Relaxed point defects in SrCaSn6 (R-3m)

Each is one defect in a periodic cell, named by the atoms that it adds and removes. Nearby atoms may have rearranged, and its site needn't be the most stable one. Unless it was free, the lattice is the bulk crystal's, which may come from another functional.

One Sr vacancy (Ca6Sn36Sr5), relaxed in r2SCAN:
47
Lattice="10.2028 5.8906 0 0 -11.7812 0 6.8019 3.9271 -11.4575" pbc="T T T"
Ca 6.815 -3.937 -10.443
Ca 10.201 1.98 -10.443
Ca 13.625 7.866 -10.427
Sn 10.201 -3.722 -9.888
Sn 8.69 -1.062 -9.937
Sn 11.747 -1.083 -9.895
Sn 15.511 -1.08 -9.858
Sn 6.82 2.192 -9.858
Sn 13.628 2.167 -9.937
Sn 8.334 4.812 -9.89
Sn 12.08 4.805 -9.888
Sn 15.139 4.824 -9.895
Sn 8.383 -3.052 -7.384
Sn 5.251 -3.044 -7.408
Sn 12.074 -3.004 -7.394
Sn 10.192 0.179 -7.408
Sn 11.751 2.895 -7.384
Sn 13.638 6.068 -7.394
Sn 6.81 -5.839 -7.203
Sn 5.085 2.936 -7.194
Sn 8.55 2.926 -7.203
Sr 6.814 -0.041 -6.977
Sr 13.575 0.031 -6.977
Sr 10.244 5.914 -6.958
Sr 3.399 -1.966 -4.515
Sr 10.2 -1.964 -4.515
Sn 3.575 -7.941 -4.115
Sn 5.252 -5.04 -4.126
Sn 8.329 -5.026 -4.106
Sn 5.114 1.176 -4.115
Sn 8.464 1.178 -4.126
Sn 10.015 3.835 -4.106
Sn 12.039 6.95 -4.058
Sn 6.799 -2.14 -4.044
Sn 11.749 1.068 -4.044
Sn 1.875 -6.773 -1.576
Sn 4.983 -6.813 -1.581
Sn 3.397 -4.148 -1.552
Sn 10.194 -4.146 -1.557
Sn 1.506 -0.88 -1.557
Sn 5.274 -0.88 -1.576
Sn 8.309 -0.875 -1.552
Sn 6.795 1.831 -1.581
Sn 8.604 4.967 -1.585
Ca 6.802 -3.957 -1.03
Ca 3.415 1.972 -1.031
Ca 10.177 1.979 -1.03

One Ca vacancy (Ca5Sn36Sr6), relaxed in r2SCAN:
47
Lattice="10.2028 5.8906 0 0 -11.7812 0 6.8019 3.9271 -11.4575" pbc="T T T"
Ca 6.809 -3.921 -10.469
Ca 10.211 1.967 -10.469
Sn 10.317 -3.745 -9.885
Sn 8.738 -1.105 -9.867
Sn 11.814 -1.144 -9.872
Sn 15.421 -1.148 -9.88
Sn 6.716 2.148 -9.88
Sn 13.615 2.229 -9.867
Sn 8.295 4.789 -9.865
Sn 12.119 4.917 -9.885
Sn 15.119 4.913 -9.872
Sn 6.814 -5.723 -7.41
Sn 5.254 -3.024 -7.404
Sn 8.377 -3.016 -7.398
Sn 12.075 -3.025 -7.402
Sn 10.211 0.172 -7.404
Sn 4.973 2.871 -7.393
Sn 8.654 2.872 -7.41
Sn 11.78 2.872 -7.398
Sn 13.62 6.079 -7.402
Sr 6.81 0.011 -6.88
Sr 13.617 0.002 -6.88
Sr 10.211 5.895 -6.887
Sr 3.4 -1.967 -4.538
Sr 10.199 -1.963 -4.538
Sr 6.799 3.926 -4.507
Sn 12.037 6.95 -4.058
Sn 3.407 -8.009 -3.999
Sn 5.232 -4.851 -4.002
Sn 8.368 -4.851 -3.993
Sn 6.8 -2.134 -4.04
Sn 4.97 1.065 -3.999
Sn 8.617 1.066 -4.002
Sn 11.754 1.065 -4.04
Sn 10.186 3.782 -3.993
Sn 1.911 -6.786 -1.555
Sn 3.425 -4.162 -1.557
Sn 5.282 -0.843 -1.555
Sn 8.311 -0.844 -1.557
Sn 10.17 -4.164 -1.549
Sn 1.479 -0.891 -1.549
Sn 5.006 -6.824 -1.384
Sn 6.796 1.857 -1.384
Sn 8.583 4.955 -1.393
Ca 6.8 -3.88 -0.96
Ca 3.356 1.937 -0.97
Ca 10.243 1.938 -0.96
